Relaxed surfaces of LuTe4AuZn2 (R3m)

Miller indices refer to the conventional cell with roughly a = 4.3 Å, c = 42.5 Å. A slab's termination, or an adsorbate's site, needn't be the most stable one. Unless it was free, the lattice is the bulk crystal's, which may come from another functional.

A (0 1 -1 14) slab (5 Au, 5 Lu, 20 Te and 10 Zn atoms), relaxed in r2SCAN+rVV10 with the first 12 atoms held:
40
Lattice="4.338 0 0 0 22.5464 0 0 0 25.8948" pbc="T T F"
Te 2.169 17.941 11.03
Au 0 19.679 11.188
Te 0 10.952 12.344
Zn 2.169 6.362 12.643
Te 0 4.869 12.788
Lu 2.169 12.966 12.844
Zn 2.169 0.274 13.081
Te 0 21.335 13.235
Te 0 15.02 13.392
Au 2.169 16.758 13.55
Te 2.169 8.03 14.707
Zn 0 3.44 15.005
Te 0 16.863 7.495
Te 0 10.541 7.946
Lu 2.169 18.802 8.289
Te 0 20.877 8.274
Te 0 4.391 8.371
Zn 2.169 11.746 8.618
Zn 2.169 5.621 8.986
Au 2.169 21.843 9.553
Te 2.169 13.922 10.007
Zn 0 9.267 10.239
Lu 0 15.999 10.249
Te 2.169 7.782 10.439
Zn 0 3.121 10.696
Te 2.169 1.614 10.857
Te 2.169 1.956 15.119
Lu 0 10.15 15.239
Te 2.169 18.503 15.545
Zn 0 20.016 15.528
Te 2.169 12.251 15.827
Au 0 15.187 16.014
Zn 2.169 0.1 16.91
Te 0 4.938 17.224
Au 2.169 10.016 17.348
Lu 2.169 6.89 17.356
Zn 2.169 16.743 17.45
Te 0 21.499 17.705
Te 0 8.884 18.547
Te 0 15.76 18.527

A (11-20) slab (5 Au, 5 Lu, 20 Te and 10 Zn atoms), relaxed in r2SCAN+rVV10 with the first 8 atoms held:
40
Lattice="7.5136 0 0 2.5045 14.1768 0 0 0 23.9159" pbc="T T F"
Lu 7.514 0.01 11.958
Te 5.009 1.728 11.958
Au 2.505 2.944 11.958
Te 2.505 5.577 11.958
Zn 7.514 6.392 11.958
Te 7.514 9.052 11.958
Zn 5.009 9.878 11.958
Te 5.009 12.532 11.958
Te 4.987 1.29 7.185
Te 2.605 5.594 7.478
Te 7.595 9.118 7.485
Te 4.847 12.61 7.463
Lu 9.95 14.122 8.062
Zn 7.87 6.619 8.213
Zn 5.35 10.182 8.189
Au 3.208 3.13 8.267
Au 6.061 2.976 8.929
Lu 3.684 0.103 9.711
Zn 3.705 6.342 9.707
Zn 8.743 9.786 9.724
Te 1.153 1.889 9.765
Te 6.21 5.476 9.821
Te 3.742 9.016 9.83
Te 8.615 12.461 9.943
Te 8.615 12.461 13.973
Te 6.21 5.476 14.095
Te 3.742 9.016 14.086
Lu 3.684 0.103 14.205
Te 1.153 1.889 14.151
Zn 3.705 6.342 14.209
Zn 8.743 9.786 14.192
Au 6.061 2.976 14.987
Au 3.208 3.13 15.649
Zn 7.87 6.619 15.703
Zn 5.35 10.182 15.727
Lu 9.95 14.122 15.854
Te 2.605 5.594 16.438
Te 7.595 9.118 16.431
Te 4.847 12.61 16.453
Te 4.987 1.29 16.731

A (0 1 -1 14) slab (10 Au, 10 Lu, 40 Te and 20 Zn atoms), relaxed in r2SCAN+rVV10 with the first 30 atoms held:
80
Lattice="8.6759 0 0 0 22.5464 0 0 0 27.051" pbc="T T F"
Zn 0 3.44 11.437
Zn 4.338 3.44 11.437
Te 2.169 1.947 11.582
Te 6.507 1.947 11.582
Lu 0 10.045 11.638
Lu 4.338 10.045 11.638
Zn 0 19.9 11.875
Zn 4.338 19.9 11.875
Te 2.169 18.413 12.029
Te 6.507 18.413 12.029
Te 2.169 12.098 12.186
Te 6.507 12.098 12.186
Au 0 13.837 12.344
Au 4.338 13.837 12.344
Te 0 5.109 13.501
Te 4.338 5.109 13.501
Zn 2.169 0.519 13.799
Zn 6.507 0.519 13.799
Te 0 21.573 13.944
Te 4.338 21.573 13.944
Lu 2.169 7.124 14
Lu 6.507 7.124 14
Zn 2.169 16.978 14.238
Zn 6.507 16.978 14.238
Te 0 15.492 14.391
Te 4.338 15.492 14.391
Te 0 9.177 14.548
Te 4.338 9.177 14.548
Au 2.169 10.916 14.707
Au 6.507 10.916 14.707
Te 8.667 14.963 8.728
Te 4.318 10.991 8.755
Te 8.63 11.063 8.829
Te 0.002 4.65 9.103
Te 4.338 4.664 9.111
Te 0.015 21.244 9.356
Lu 2.226 12.946 9.457
Lu 6.383 12.949 9.46
Te 4.34 21.028 9.474
Au 0.262 18.613 9.568
Zn 2.163 5.875 9.762
Zn 6.514 5.871 9.763
Te 4.263 15.128 9.822
Zn 6.421 22.348 10.145
Zn 2.26 22.361 10.134
Au 1.776 16.431 10.234
Au 7.383 16.491 10.441
Te 6.514 8.045 11.137
Te 2.158 8.056 11.121
Te 2.218 2.326 15.687
Te 6.456 2.306 15.707
Te 2.175 18.733 16.232
Te 6.504 18.721 16.245
Zn 8.67 20.242 16.294
Zn 4.348 20.261 16.3
Lu 0.022 4.202 16.435
Lu 4.303 4.412 16.484
Te 2.186 12.64 16.711
Te 6.503 12.646 16.706
Zn 0.009 14.122 16.698
Zn 4.341 14.179 16.7
Te 2.043 6.335 16.895
Te 6.59 6.527 16.952
Au 8.673 9.295 17.183
Au 4.202 7.699 17.74
Zn 6.503 16.846 18.02
Zn 2.178 16.852 18.006
Lu 2.188 1.181 18.331
Lu 6.497 1.255 18.426
Te 4.357 21.75 18.425
Te 8.666 21.775 18.379
Au 6.528 4.37 18.527
Zn 2.172 10.766 18.514
Zn 6.543 10.766 18.498
Te 0.006 15.702 18.8
Te 4.337 15.708 18.841
Te 0.112 3.142 19.349
Te 4.229 3.215 19.339
Te 4.358 9.718 19.402
Te 0.017 9.873 19.696

A (0 1 -1 11) slab (4 Au, 4 Lu, 16 Te and 8 Zn atoms), relaxed in r2SCAN+rVV10 with the first 11 atoms held:
32
Lattice="4.338 0 0 2.169 19.7669 0 0 0 25.7267" pbc="T T F"
Zn 2.169 8.643 11.477
Te 4.338 7.186 11.807
Te 2.169 16.538 12.164
Lu 4.338 18.597 12.419
Te 4.338 0.935 12.718
Au 2.169 2.68 12.667
Zn 4.338 12.016 13.009
Te 2.169 10.551 13.332
Zn 4.338 6.025 14.172
Te 2.169 4.568 14.502
Te 4.338 13.92 14.858
Te 2.169 15.652 7.854
Zn 4.338 16.916 8.417
Te 2.169 9.574 8.981
Zn 4.338 10.862 9.447
Te 4.338 19.285 9.423
Te 2.169 3.536 9.672
Lu 4.338 1.565 9.966
Zn 2.169 14.59 10.241
Te 4.338 13.179 10.649
Au 4.338 4.823 10.667
Lu 2.169 16 15.143
Te 4.338 18.269 15.448
Zn 2.169 9.188 15.708
Te 4.338 7.797 16.123
Au 2.169 19.758 16.257
Zn 2.169 2.97 16.522
Au 4.338 16.229 17.227
Te 2.169 11.178 17.643
Lu 4.338 13.069 17.639
Te 4.338 2.155 17.682
Te 2.169 15.294 18.54
